Relaxed structures: Amm2 BaTiO3(100) on Fm-3m RbI(100)

8 cells of BaTiO3(100) on 5 of RbI(100), with [001] along [01-3]; the film is strained by +2.0% and +1.8% in the plane and −1.0% along its normal. The learned potential PET-MAD placed the film on the substrate, for up to three pairs of terminations. DFT then relaxed up to 6 Å on each side of the interface, with the rest of the substrate held and the rest of the film rigid, and the same atoms of each slab alone.

The interface (40 Ba, 25 I, 120 O, 25 Rb and 40 Ti atoms), relaxed in r2SCAN+rVV10:
250
Lattice="5.1726 10.3452 0 -10.3452 5.1726 0 0 0 50.4" pbc="T T F"
Rb 0.001 0.005 7.637
I -2.587 2.59 7.613
Rb -5.171 5.177 7.637
Rb 0.001 5.177 7.637
I -7.759 7.763 7.613
I -2.587 7.763 7.613
I 2.586 7.763 7.613
Rb -5.171 10.35 7.637
Rb 0.001 10.35 7.637
I -2.587 12.936 7.613
I -0.005 0.002 11.283
Rb -2.576 2.596 11.275
I -5.178 5.175 11.283
I -0.005 5.175 11.283
Rb -7.748 7.769 11.275
Rb -2.576 7.769 11.275
Rb 2.597 7.769 11.275
I -5.178 10.347 11.283
I -0.005 10.347 11.283
Rb -2.576 12.942 11.275
Rb 0 0 14.94
I -2.586 2.586 14.94
Rb -5.173 5.173 14.94
Rb 0 5.173 14.94
I -7.759 7.759 14.94
I -2.586 7.759 14.94
I 2.586 7.759 14.94
Rb -5.173 10.345 14.94
Rb 0 10.345 14.94
I -2.586 12.931 14.94
Rb -7.752 7.747 18.488
I -0.014 0.021 18.588
Rb -2.635 2.593 18.579
I -5.212 5.146 18.647
I 0.018 5.167 18.619
Rb -2.582 7.738 18.608
Rb 2.587 7.797 18.633
Rb -2.63 12.885 18.568
I -5.198 10.311 18.675
I -0.03 10.346 18.667
I -7.691 7.681 21.988
I -3.045 12.611 22.139
Rb -0.194 0.402 22.219
I -2.892 2.738 22.171
I -2.153 7.537 22.223
Rb 0.533 5.4 22.266
I 2.568 8.302 22.293
Rb -5.685 4.764 22.378
Rb -4.851 9.701 22.496
Rb -0.162 10.501 22.72
O 0.129 8.467 25.037
O -2.272 9.805 25.05
O 1.802 10.954 25.04
O 0.596 1.863 25.121
O -4.523 4.353 25.06
O 1.786 4.573 25.14
O -0.731 5.603 25.093
Ti -1.609 8.135 25.108
O 4.335 9.773 25.128
O -4.941 11.061 25.098
O -1.009 12.289 25.067
Ti -3.698 2.771 25.176
O -7.195 5.833 25.154
O -3.56 7.164 25.187
O -5.982 8.449 25.223
Ti 2.627 9.305 25.158
Ti -2.735 11.979 25.169
O -3.403 13.713 25.241
O -1.975 3.208 25.315
Ti -0.012 4.016 25.328
Ti -8.973 5.393 25.334
Ti -5.337 6.808 25.324
O 2.995 7.183 25.311
Ti -6.704 10.666 25.348
Ba -6.453 3.975 27.004
Ba -2.698 5.357 26.981
Ba 1.021 6.727 26.974
Ba -0.127 10.512 26.954
Ba -1.347 1.396 27.1
O -3.993 2.577 27.08
O -9.143 5.278 27.144
O -5.358 6.521 27.145
Ba -7.867 7.949 27.122
O -1.573 7.876 27.07
O 2.399 9.174 27.069
Ba -4.052 9.306 27.053
O -2.81 11.74 27.081
Ba -5.295 13.116 27.062
O -0.063 3.911 27.162
O -6.681 10.429 27.175
O 0.388 8.507 29.038
O -0.874 12.361 29.047
O 0.552 1.962 29.106
Ti -3.907 2.839 29.066
O -2.129 3.305 29.066
Ti -0.06 4.177 29.121
O -4.622 4.54 29.052
O 1.728 4.633 29.124
Ti -9.066 5.438 29.134
O -7.299 5.902 29.111
O -0.783 5.856 29.055
Ti -5.229 6.75 29.117
O -3.448 7.205 29.091
O 3.068 7.185 29.084
Ti -1.408 8.066 29.051
O -5.938 8.44 29.086
Ti 2.504 9.325 29.073
O -2.101 9.766 29.068
O 4.294 9.773 29.065
Ti -6.573 10.667 29.122
O 1.809 11.034 29.088
O -4.779 11.111 29.087
Ti -2.651 11.924 29.074
O -3.351 13.639 29.085
Ba -1.402 1.49 31.036
O -4.049 2.665 31.037
O -0.169 3.958 31.037
Ba -6.575 4.077 31.036
O -9.221 5.251 31.037
Ba -2.695 5.37 31.036
O -5.342 6.544 31.037
Ba 1.184 6.663 31.036
O -1.462 7.838 31.037
Ba -7.868 7.956 31.036
O 2.417 9.131 31.037
Ba -3.988 9.249 31.036
O -6.635 10.424 31.037
Ba -0.109 10.542 31.036
O -2.756 11.717 31.037
Ba -5.282 13.129 31.036
O 0.515 1.981 33.004
Ti -3.943 2.874 33.001
O -2.169 3.331 33.003
Ti -0.063 4.167 33.001
O -4.657 4.567 33.004
O 1.71 4.624 33.003
Ti -9.115 5.46 33.001
O -7.342 5.917 33.003
O -0.778 5.86 33.004
Ti -5.236 6.754 33.001
O -3.462 7.21 33.003
O 3.102 7.154 33.004
Ti -1.356 8.047 33.001
O -5.95 8.447 33.004
O 0.417 8.504 33.003
Ti 2.523 9.34 33.001
O -2.071 9.74 33.004
O 4.297 9.797 33.003
Ti -6.529 10.633 33.001
O 1.809 11.033 33.004
O -4.755 11.09 33.003
Ti -2.65 11.926 33.001
O -0.876 12.383 33.003
O -3.364 13.619 33.004
Ba -1.402 1.49 34.969
O -4.049 2.665 34.971
O -0.169 3.958 34.971
Ba -6.575 4.077 34.969
O -9.221 5.251 34.971
Ba -2.695 5.37 34.969
O -5.342 6.544 34.971
Ba 1.184 6.663 34.969
O -1.462 7.838 34.971
Ba -7.868 7.956 34.969
O 2.417 9.131 34.971
Ba -3.988 9.249 34.969
O -6.635 10.424 34.971
Ba -0.109 10.542 34.969
O -2.756 11.717 34.971
Ba -5.282 13.129 34.969
O 0.515 1.981 36.937
Ti -3.943 2.874 36.935
O -2.169 3.331 36.936
Ti -0.063 4.167 36.935
O -4.657 4.567 36.937
O 1.71 4.624 36.936
Ti -9.115 5.46 36.935
O -7.342 5.917 36.936
O -0.778 5.86 36.937
Ti -5.236 6.754 36.935
O -3.462 7.21 36.936
O 3.102 7.154 36.937
Ti -1.356 8.047 36.935
O -5.95 8.447 36.937
O 0.417 8.504 36.936
Ti 2.523 9.34 36.935
O -2.071 9.74 36.937
O 4.297 9.797 36.936
Ti -6.529 10.633 36.935
O 1.809 11.033 36.937
O -4.755 11.09 36.936
Ti -2.65 11.926 36.935
O -0.876 12.383 36.936
O -3.364 13.619 36.937
Ba -1.401 1.49 38.878
O -4.052 2.663 38.887
O -0.172 3.956 38.887
Ba -6.574 4.077 38.878
O -9.224 5.249 38.887
Ba -2.694 5.37 38.878
O -5.345 6.542 38.887
Ba 1.185 6.663 38.878
O -1.465 7.835 38.887
Ba -7.867 7.956 38.878
O 2.414 9.128 38.887
Ba -3.987 9.249 38.878
O -6.638 10.422 38.887
Ba -0.108 10.542 38.878
O -2.758 11.715 38.887
Ba -5.281 13.129 38.878
O 0.522 2.015 40.886
Ti -3.959 2.848 40.899
O -2.138 3.345 40.885
Ti -0.08 4.141 40.899
O -4.651 4.602 40.886
O 1.741 4.638 40.885
Ti -9.132 5.434 40.899
O -7.311 5.932 40.885
O -0.771 5.895 40.886
Ti -5.252 6.727 40.899
O -3.431 7.225 40.885
O 3.108 7.188 40.886
Ti -1.373 8.02 40.899
O -5.944 8.481 40.886
O 0.448 8.518 40.885
Ti 2.507 9.313 40.899
O -2.065 9.774 40.886
O 4.327 9.811 40.885
Ti -6.545 10.606 40.899
O -4.725 11.104 40.885
O 1.815 11.067 40.886
Ti -2.666 11.9 40.899
O -0.845 12.397 40.885
O -3.358 13.654 40.886
Ba -1.39 1.509 42.709
Ba -6.563 4.095 42.709
Ba -2.683 5.388 42.709
Ba 1.196 6.681 42.709
Ba -7.856 7.974 42.709
Ba -3.977 9.268 42.709
Ba -0.097 10.561 42.709
Ba -5.27 13.147 42.709
O -4.057 2.654 42.772
O -0.177 3.947 42.772
O -9.229 5.24 42.772
O -5.35 6.534 42.772
O -1.47 7.827 42.772
O 2.409 9.12 42.772
O -6.643 10.413 42.772
O -2.764 11.706 42.772

The strained slab of Amm2 BaTiO3(100) alone (40 Ba, 120 O and 40 Ti atoms), relaxed in r2SCAN+rVV10:
200
Lattice="5.1726 10.3452 0 -10.3452 5.1726 0 0 0 30.72" pbc="T T F"
O 0.549 1.877 6.566
O -2.137 3.255 6.575
O -4.625 4.463 6.565
O 1.688 4.573 6.56
O -7.307 5.844 6.576
O -0.797 5.787 6.582
O 3.031 7.144 6.573
O -3.485 7.157 6.558
O -5.968 8.375 6.582
O 0.312 8.453 6.562
O -2.142 9.729 6.574
O 4.264 9.729 6.585
O -4.858 11.043 6.564
O 1.795 10.977 6.558
O -0.908 12.317 6.583
O -3.376 13.568 6.56
Ti -3.893 2.829 6.68
Ti -0.081 4.156 6.68
Ti -9.062 5.417 6.68
Ti -5.253 6.743 6.68
Ti -1.435 8.065 6.679
Ti 2.529 9.318 6.679
Ti -6.605 10.655 6.679
Ti -2.644 11.907 6.68
Ba -1.375 1.455 8.437
Ba -6.547 4.043 8.439
Ba -2.709 5.354 8.437
Ba 1.132 6.668 8.436
Ba -7.88 7.943 8.437
Ba -4.04 9.254 8.437
Ba -0.111 10.521 8.435
Ba -5.282 13.11 8.438
O -4.014 2.645 8.533
O -0.154 3.948 8.533
O -9.185 5.234 8.535
O -5.327 6.536 8.533
O -1.504 7.856 8.532
O 2.401 9.136 8.533
O -6.675 10.445 8.533
O -2.77 11.724 8.532
O 0.532 1.977 10.495
Ti -3.925 2.868 10.515
O -2.146 3.323 10.502
Ti -0.065 4.171 10.515
O -4.641 4.563 10.494
O 1.718 4.624 10.506
Ti -9.097 5.456 10.515
O -7.318 5.91 10.503
O -0.777 5.863 10.49
Ti -5.237 6.758 10.515
O -3.453 7.21 10.507
O 3.092 7.17 10.503
Ti -1.377 8.06 10.515
O -5.949 8.45 10.491
O 0.408 8.504 10.493
Ti 2.525 9.342 10.515
O -2.08 9.756 10.503
O 4.304 9.789 10.491
Ti -6.549 10.647 10.515
O 1.815 11.041 10.505
O -4.764 11.091 10.494
Ti -2.647 11.928 10.515
O -0.868 12.375 10.492
O -3.356 13.626 10.506
Ba -1.402 1.493 12.453
O -4.049 2.668 12.455
O -0.169 3.961 12.455
Ba -6.574 4.08 12.453
O -9.221 5.254 12.455
Ba -2.695 5.373 12.453
O -5.342 6.548 12.455
Ba 1.184 6.666 12.453
O -1.462 7.841 12.455
Ba -7.868 7.959 12.453
O 2.417 9.134 12.455
Ba -3.988 9.252 12.453
O -6.635 10.427 12.455
Ba -0.109 10.546 12.453
O -2.755 11.72 12.455
Ba -5.281 13.132 12.453
O 0.516 1.984 14.421
Ti -3.942 2.877 14.419
O -2.169 3.334 14.42
Ti -0.063 4.171 14.419
O -4.657 4.57 14.421
O 1.711 4.627 14.42
Ti -9.115 5.464 14.419
O -7.341 5.921 14.42
O -0.778 5.864 14.421
Ti -5.236 6.757 14.419
O -3.462 7.214 14.42
O 3.102 7.157 14.421
Ti -1.356 8.05 14.419
O -5.95 8.45 14.421
O 0.418 8.507 14.42
Ti 2.523 9.343 14.419
O -2.071 9.743 14.421
O 4.297 9.8 14.42
Ti -6.529 10.636 14.419
O 1.809 11.036 14.421
O -4.755 11.093 14.42
Ti -2.649 11.93 14.419
O -0.876 12.386 14.42
O -3.364 13.622 14.421
Ba -1.402 1.493 16.387
O -4.049 2.668 16.388
O -0.169 3.961 16.388
Ba -6.574 4.08 16.387
O -9.221 5.254 16.388
Ba -2.695 5.373 16.387
O -5.342 6.548 16.388
Ba 1.184 6.666 16.387
O -1.462 7.841 16.388
Ba -7.868 7.959 16.387
O 2.417 9.134 16.388
Ba -3.988 9.252 16.387
O -6.635 10.427 16.388
Ba -0.109 10.546 16.387
O -2.755 11.72 16.388
Ba -5.281 13.132 16.387
O 0.516 1.984 18.355
Ti -3.942 2.877 18.352
O -2.169 3.334 18.354
Ti -0.063 4.171 18.352
O -4.657 4.57 18.355
O 1.711 4.627 18.354
Ti -9.115 5.464 18.352
O -7.341 5.921 18.354
O -0.778 5.864 18.355
Ti -5.236 6.757 18.352
O -3.462 7.214 18.354
O 3.102 7.157 18.355
Ti -1.356 8.05 18.352
O -5.95 8.45 18.355
O 0.418 8.507 18.354
Ti 2.523 9.343 18.352
O -2.071 9.743 18.355
O 4.297 9.8 18.354
Ti -6.529 10.636 18.352
O 1.809 11.036 18.355
O -4.755 11.093 18.354
Ti -2.649 11.93 18.352
O -0.876 12.386 18.354
O -3.364 13.622 18.355
Ba -1.401 1.494 20.296
O -4.051 2.666 20.305
O -0.172 3.959 20.305
Ba -6.574 4.08 20.296
O -9.224 5.252 20.305
Ba -2.694 5.373 20.296
O -5.345 6.545 20.305
Ba 1.185 6.666 20.296
O -1.465 7.839 20.305
Ba -7.867 7.959 20.296
O 2.414 9.132 20.305
Ba -3.987 9.252 20.296
O -6.638 10.425 20.305
Ba -0.108 10.546 20.296
O -2.758 11.718 20.305
Ba -5.28 13.132 20.296
O 0.522 2.018 22.304
Ti -3.959 2.851 22.317
O -2.138 3.348 22.303
Ti -0.079 4.144 22.317
O -4.651 4.605 22.304
O 1.741 4.642 22.303
Ti -9.131 5.437 22.317
O -7.311 5.935 22.303
O -0.771 5.898 22.304
Ti -5.252 6.73 22.317
O -3.431 7.228 22.303
O 3.108 7.191 22.304
Ti -1.373 8.023 22.317
O -5.944 8.484 22.304
O 0.448 8.521 22.303
Ti 2.507 9.316 22.317
O -2.064 9.777 22.304
O 4.328 9.814 22.303
Ti -6.545 10.61 22.317
O -4.724 11.107 22.303
O 1.815 11.071 22.304
Ti -2.666 11.903 22.317
O -0.845 12.401 22.303
O -3.358 13.657 22.304
Ba -1.39 1.512 24.127
Ba -6.563 4.098 24.127
Ba -2.683 5.391 24.127
Ba 1.196 6.684 24.127
Ba -7.856 7.978 24.127
Ba -3.976 9.271 24.127
Ba -0.097 10.564 24.127
Ba -5.27 13.15 24.127
O -4.056 2.657 24.189
O -0.177 3.95 24.189
O -9.229 5.244 24.189
O -5.35 6.537 24.189
O -1.47 7.83 24.189
O 2.409 9.123 24.189
O -6.643 10.416 24.189
O -2.763 11.709 24.189

The interface (40 Ba, 25 I, 120 O, 25 Rb and 40 Ti atoms), relaxed in r2SCAN+rVV10:
250
Lattice="5.1726 10.3452 0 -10.3452 5.1726 0 0 0 50.4" pbc="T T F"
I -2.587 2.59 7.333
I -7.759 7.763 7.333
I -2.587 7.763 7.333
I 2.586 7.763 7.333
I -2.587 12.936 7.333
Rb 0.001 0.005 7.358
Rb -5.171 5.177 7.358
Rb 0.001 5.177 7.358
Rb -5.171 10.35 7.358
Rb 0.001 10.35 7.358
I -0.005 0.002 11.004
Rb -2.576 2.596 10.996
I -5.178 5.175 11.004
I -0.005 5.175 11.004
Rb -7.748 7.769 10.996
Rb -2.576 7.769 10.996
Rb 2.597 7.769 10.996
I -5.178 10.347 11.004
I -0.005 10.347 11.004
Rb -2.576 12.942 10.996
Rb 0 0 14.661
I -2.586 2.586 14.661
Rb -5.173 5.173 14.661
Rb 0 5.173 14.661
I -7.759 7.759 14.661
I -2.586 7.759 14.661
I 2.586 7.759 14.661
Rb -5.173 10.345 14.661
Rb 0 10.345 14.661
I -2.586 12.931 14.661
I -5.157 15.499 18.22
Rb -2.565 7.74 18.263
Rb 2.575 7.731 18.342
Rb -2.561 12.889 18.337
Rb -2.585 2.583 18.36
I 0.015 5.144 18.407
I -5.168 5.152 18.375
Rb -7.73 7.755 18.353
I -5.162 10.332 18.378
I 0.019 10.329 18.411
Rb -10.33 5.169 21.72
I -2.582 7.704 21.806
I -2.511 2.564 22.023
I -7.699 7.677 22.015
I 2.611 7.795 21.983
I -2.631 12.875 21.976
Rb -5.012 5.07 22.116
Rb -5.172 10.181 22.128
Rb 0.075 5.31 22.235
Rb -0.149 10.308 22.259
O -3.851 4.96 25.346
O 0.108 6.164 25.325
O -5.085 8.898 25.349
O -1.105 10.141 25.322
O -9.005 7.506 25.441
Ba -2.42 7.653 25.419
O 2.715 11.346 25.429
O -6.294 12.672 25.429
O -2.461 14.047 25.437
Ba -1.176 3.701 25.468
Ba -6.366 6.425 25.459
Ba 1.544 8.894 25.462
Ba -7.584 10.243 25.455
Ba -3.653 11.598 25.453
Ba 0.175 12.835 25.456
Ba -4.997 15.409 25.523
Ti -3.719 5.145 27.242
O -1.887 5.617 27.242
Ti 0.187 6.387 27.236
O -0.492 8.154 27.233
Ti -4.957 9.029 27.247
O -3.138 9.514 27.242
Ti -1.063 10.284 27.239
Ti -2.402 1.222 27.286
O -0.579 1.737 27.326
O -3.095 2.987 27.265
Ti -7.541 3.859 27.293
O -5.72 4.348 27.311
O 0.773 4.303 27.297
O -8.244 5.603 27.328
O -4.388 6.906 27.253
O 2.003 6.89 27.259
Ti -8.878 7.727 27.29
O -7.047 8.234 27.274
O 3.404 9.439 27.314
O -5.654 10.771 27.311
O 0.744 10.776 27.295
O -1.752 12.04 27.267
Ti -6.224 12.86 27.29
O -4.416 13.386 27.317
Ba -1.143 3.774 29.293
O -3.765 4.964 29.262
O 0.099 6.246 29.257
Ba -6.292 6.37 29.299
O -8.945 7.538 29.288
Ba -2.415 7.644 29.279
O -5.045 8.83 29.262
Ba 1.458 8.92 29.292
O -1.174 10.108 29.258
Ba -7.592 10.23 29.296
O 2.684 11.401 29.289
Ba -3.691 11.515 29.298
O -6.356 12.685 29.288
Ba 0.171 12.818 29.297
O -2.463 13.985 29.29
Ba -5.006 15.405 29.314
Ti -2.368 1.272 31.23
O -0.595 1.729 31.232
O -3.083 2.965 31.233
Ti -7.541 3.858 31.23
O -5.767 4.315 31.232
O 0.797 4.258 31.233
Ti -3.661 5.152 31.23
O -8.255 5.551 31.233
O -1.888 5.608 31.232
Ti 0.218 6.445 31.23
O -4.376 6.845 31.233
O 1.992 6.902 31.232
Ti -8.834 7.738 31.23
O -0.496 8.138 31.233
O -7.06 8.195 31.232
Ti -4.955 9.031 31.23
O 3.383 9.431 31.233
O -3.181 9.488 31.232
Ti -1.075 10.324 31.23
O -5.669 10.724 31.233
O 0.699 10.781 31.232
O -1.79 12.017 31.233
Ti -6.248 12.911 31.23
O -4.474 13.367 31.232
Ba -1.121 3.768 33.199
O -3.768 4.942 33.2
O 0.112 6.235 33.2
Ba -6.293 6.354 33.199
O -8.94 7.529 33.2
Ba -2.414 7.647 33.199
O -5.061 8.822 33.2
Ba 1.466 8.94 33.199
O -1.181 10.115 33.2
Ba -7.587 10.233 33.199
O 2.698 11.408 33.2
Ba -3.707 11.527 33.199
O -6.354 12.701 33.2
Ba 0.172 12.82 33.199
O -2.474 13.994 33.2
Ba -5 15.406 33.199
Ti -2.368 1.272 35.164
O -0.595 1.729 35.166
O -3.083 2.965 35.166
Ti -7.541 3.858 35.164
O -5.767 4.315 35.166
O 0.797 4.258 35.166
Ti -3.661 5.152 35.164
O -8.255 5.551 35.166
O -1.888 5.608 35.166
Ti 0.218 6.445 35.164
O -4.376 6.845 35.166
O 1.992 6.902 35.166
Ti -8.834 7.738 35.164
O -0.496 8.138 35.166
O -7.06 8.195 35.166
Ti -4.955 9.031 35.164
O 3.383 9.431 35.166
O -3.181 9.488 35.166
Ti -1.075 10.324 35.164
O -5.669 10.724 35.166
O 0.699 10.781 35.166
O -1.79 12.017 35.166
Ti -6.248 12.911 35.164
O -4.474 13.367 35.166
Ba -1.121 3.768 37.132
O -3.768 4.942 37.134
O 0.112 6.235 37.134
Ba -6.293 6.354 37.132
O -8.94 7.529 37.134
Ba -2.414 7.647 37.132
O -5.061 8.822 37.134
Ba 1.466 8.94 37.132
O -1.181 10.115 37.134
Ba -7.587 10.233 37.132
O 2.698 11.408 37.134
Ba -3.707 11.527 37.132
O -6.354 12.701 37.134
Ba 0.172 12.82 37.132
O -2.474 13.994 37.134
Ba -5 15.406 37.132
Ti -2.369 1.274 39.072
O -0.589 1.719 39.088
O -3.079 2.963 39.089
Ti -7.542 3.86 39.072
O -5.762 4.305 39.088
O 0.8 4.256 39.089
Ti -3.663 5.153 39.072
O -8.252 5.549 39.089
O -1.882 5.598 39.088
Ti 0.217 6.446 39.072
O -4.372 6.843 39.089
O 1.997 6.891 39.088
Ti -8.835 7.739 39.072
O -0.493 8.136 39.089
O -7.055 8.184 39.088
Ti -4.956 9.033 39.072
O 3.387 9.429 39.089
O -3.175 9.478 39.088
Ti -1.076 10.326 39.072
O -5.665 10.722 39.089
O 0.704 10.771 39.088
O -1.786 12.015 39.089
Ti -6.249 12.912 39.072
O -4.469 13.357 39.088
Ba -1.126 3.755 41.149
O -3.768 4.941 41.051
O 0.111 6.234 41.051
Ba -6.298 6.341 41.149
O -8.941 7.527 41.051
Ba -2.419 7.635 41.149
O -5.061 8.82 41.051
Ba 1.461 8.928 41.149
O -1.182 10.113 41.051
Ba -7.591 10.221 41.149
O 2.698 11.406 41.051
Ba -3.712 11.514 41.149
O -6.354 12.699 41.051
Ba 0.168 12.807 41.149
O -2.475 13.993 41.051
Ba -5.005 15.393 41.149
Ti -2.376 1.258 42.909
Ti -7.548 3.844 42.909
Ti -3.669 5.137 42.909
Ti 0.21 6.43 42.909
Ti -8.842 7.723 42.909
Ti -4.962 9.016 42.909
Ti -1.083 10.309 42.909
Ti -6.255 12.896 42.909
O -0.625 1.668 43.024
O -3.096 2.902 43.025
O 0.784 4.195 43.025
O -5.798 4.254 43.024
O -8.268 5.488 43.025
O -1.918 5.547 43.024
O -4.389 6.782 43.025
O 1.961 6.84 43.024
O -7.091 8.133 43.024
O -0.509 8.075 43.025
O -3.211 9.427 43.024
O 3.37 9.368 43.025
O -5.682 10.661 43.025
O 0.668 10.72 43.024
O -1.802 11.954 43.025
O -4.505 13.306 43.024

The strained slab of Amm2 BaTiO3(100) alone (40 Ba, 120 O and 40 Ti atoms), relaxed in r2SCAN+rVV10:
200
Lattice="5.1726 10.3452 0 -10.3452 5.1726 0 0 0 30.72" pbc="T T F"
O -3.769 4.934 6.542
O 0.106 6.229 6.542
O -8.942 7.52 6.542
O -5.065 8.814 6.542
O -1.183 10.106 6.542
O 2.695 11.401 6.542
O -6.356 12.692 6.542
O -2.478 13.986 6.542
Ba -1.118 3.776 6.609
Ba -6.29 6.363 6.609
Ba -2.408 7.654 6.609
Ba 1.47 8.948 6.609
Ba -7.581 10.24 6.609
Ba -3.703 11.535 6.609
Ba 0.177 12.828 6.609
Ba -4.995 15.414 6.609
Ti -2.385 1.24 8.415
O -0.564 1.74 8.433
O -3.077 2.996 8.434
Ti -7.557 3.826 8.415
O -5.737 4.326 8.433
O 0.801 4.29 8.432
Ti -3.679 5.12 8.415
O -8.25 5.582 8.433
O -1.858 5.62 8.434
Ti 0.202 6.413 8.415
O -4.371 6.876 8.433
O 2.022 6.912 8.432
Ti -8.852 7.706 8.415
O -7.03 8.206 8.434
O -0.491 8.169 8.434
Ti -4.971 8.999 8.415
O -3.15 9.499 8.432
O 3.388 9.462 8.432
Ti -1.092 10.292 8.415
O -5.664 10.755 8.434
O 0.729 10.792 8.434
O -1.784 12.048 8.433
Ti -6.264 12.878 8.415
O -4.444 13.378 8.433
Ba -1.124 3.762 10.446
O -3.768 4.94 10.427
O 0.112 6.233 10.427
Ba -6.296 6.349 10.446
O -8.94 7.526 10.427
Ba -2.416 7.642 10.446
O -5.061 8.819 10.427
Ba 1.463 8.935 10.446
O -1.181 10.113 10.427
Ba -7.589 10.228 10.446
O 2.699 11.406 10.427
Ba -3.71 11.521 10.446
O -6.354 12.699 10.427
Ba 0.17 12.814 10.446
O -2.474 13.992 10.427
Ba -5.003 15.401 10.446
Ti -2.368 1.269 12.381
O -0.595 1.726 12.383
O -3.083 2.962 12.383
Ti -7.541 3.855 12.381
O -5.767 4.312 12.383
O 0.797 4.255 12.383
Ti -3.661 5.148 12.381
O -8.255 5.548 12.383
O -1.888 5.605 12.383
Ti 0.218 6.441 12.381
O -4.376 6.841 12.383
O 1.992 6.898 12.383
Ti -8.834 7.734 12.381
O -0.496 8.134 12.383
O -7.06 8.191 12.383
Ti -4.954 9.028 12.381
O 3.383 9.427 12.383
O -3.181 9.485 12.383
Ti -1.075 10.321 12.381
O -5.669 10.721 12.383
O 0.699 10.778 12.383
O -1.79 12.014 12.383
Ti -6.248 12.907 12.381
O -4.474 13.364 12.383
Ba -1.121 3.764 14.349
Ba -6.293 6.351 14.349
Ba -2.414 7.644 14.349
Ba 1.466 8.937 14.349
Ba -7.586 10.23 14.349
Ba -3.707 11.523 14.349
Ba 0.172 12.816 14.349
Ba -5 15.402 14.349
O -3.767 4.939 14.351
O 0.112 6.232 14.351
O -8.94 7.525 14.351
O -5.061 8.818 14.351
O -1.181 10.111 14.351
O 2.698 11.405 14.351
O -6.354 12.698 14.351
O -2.474 13.991 14.351
Ti -2.368 1.269 16.315
O -0.595 1.726 16.316
O -3.083 2.962 16.317
Ti -7.541 3.855 16.315
O -5.767 4.312 16.316
O 0.797 4.255 16.317
Ti -3.661 5.148 16.315
O -8.255 5.548 16.317
O -1.888 5.605 16.316
Ti 0.218 6.441 16.315
O -4.376 6.841 16.317
O 1.992 6.898 16.316
Ti -8.834 7.734 16.315
O -0.496 8.134 16.317
O -7.06 8.191 16.316
Ti -4.954 9.028 16.315
O 3.383 9.427 16.317
O -3.181 9.485 16.316
Ti -1.075 10.321 16.315
O -5.669 10.721 16.317
O 0.699 10.778 16.316
O -1.79 12.014 16.317
Ti -6.248 12.907 16.315
O -4.474 13.364 16.316
Ba -1.121 3.764 18.283
O -3.767 4.939 18.284
O 0.112 6.232 18.284
Ba -6.293 6.351 18.283
O -8.94 7.525 18.284
Ba -2.414 7.644 18.283
O -5.061 8.818 18.284
Ba 1.466 8.937 18.283
O -1.181 10.111 18.284
Ba -7.586 10.23 18.283
O 2.698 11.405 18.284
Ba -3.707 11.523 18.283
O -6.354 12.698 18.284
Ba 0.172 12.816 18.283
O -2.474 13.991 18.284
Ba -5 15.402 18.283
Ti -2.369 1.27 20.222
O -0.589 1.715 20.239
O -3.079 2.96 20.239
Ti -7.542 3.856 20.222
O -5.762 4.302 20.239
O 0.8 4.253 20.239
Ti -3.663 5.15 20.222
O -8.252 5.546 20.239
O -1.882 5.595 20.239
Ti 0.217 6.443 20.222
O -4.372 6.839 20.239
O 1.997 6.888 20.239
Ti -8.835 7.736 20.222
O -0.493 8.132 20.239
O -7.055 8.181 20.239
Ti -4.956 9.029 20.222
O 3.387 9.425 20.239
O -3.175 9.474 20.239
Ti -1.076 10.322 20.222
O -5.665 10.719 20.239
O 0.704 10.767 20.239
O -1.786 12.012 20.239
Ti -6.249 12.909 20.222
O -4.469 13.354 20.239
O -3.768 4.937 22.202
O 0.111 6.23 22.202
O -8.941 7.523 22.202
O -5.061 8.817 22.202
O -1.182 10.11 22.202
O 2.698 11.403 22.202
O -6.354 12.696 22.202
O -2.475 13.989 22.202
Ba -1.126 3.752 22.3
Ba -6.298 6.338 22.3
Ba -2.419 7.631 22.3
Ba 1.461 8.924 22.3
Ba -7.591 10.217 22.3
Ba -3.712 11.511 22.3
Ba 0.168 12.804 22.3
Ba -5.005 15.39 22.3
Ti -2.376 1.254 24.06
Ti -7.548 3.84 24.06
Ti -3.669 5.133 24.06
Ti 0.21 6.427 24.06
Ti -8.842 7.72 24.06
Ti -4.962 9.013 24.06
Ti -1.083 10.306 24.06
Ti -6.255 12.892 24.06
O -0.625 1.664 24.175
O -3.096 2.899 24.175
O 0.784 4.192 24.175
O -5.798 4.251 24.175
O -8.268 5.485 24.175
O -1.918 5.544 24.175
O -4.389 6.778 24.175
O 1.961 6.837 24.175
O -7.091 8.13 24.175
O -0.509 8.071 24.175
O -3.211 9.423 24.175
O 3.37 9.364 24.175
O -5.682 10.658 24.175
O 0.668 10.716 24.175
O -1.802 11.951 24.175
O -4.504 13.303 24.175
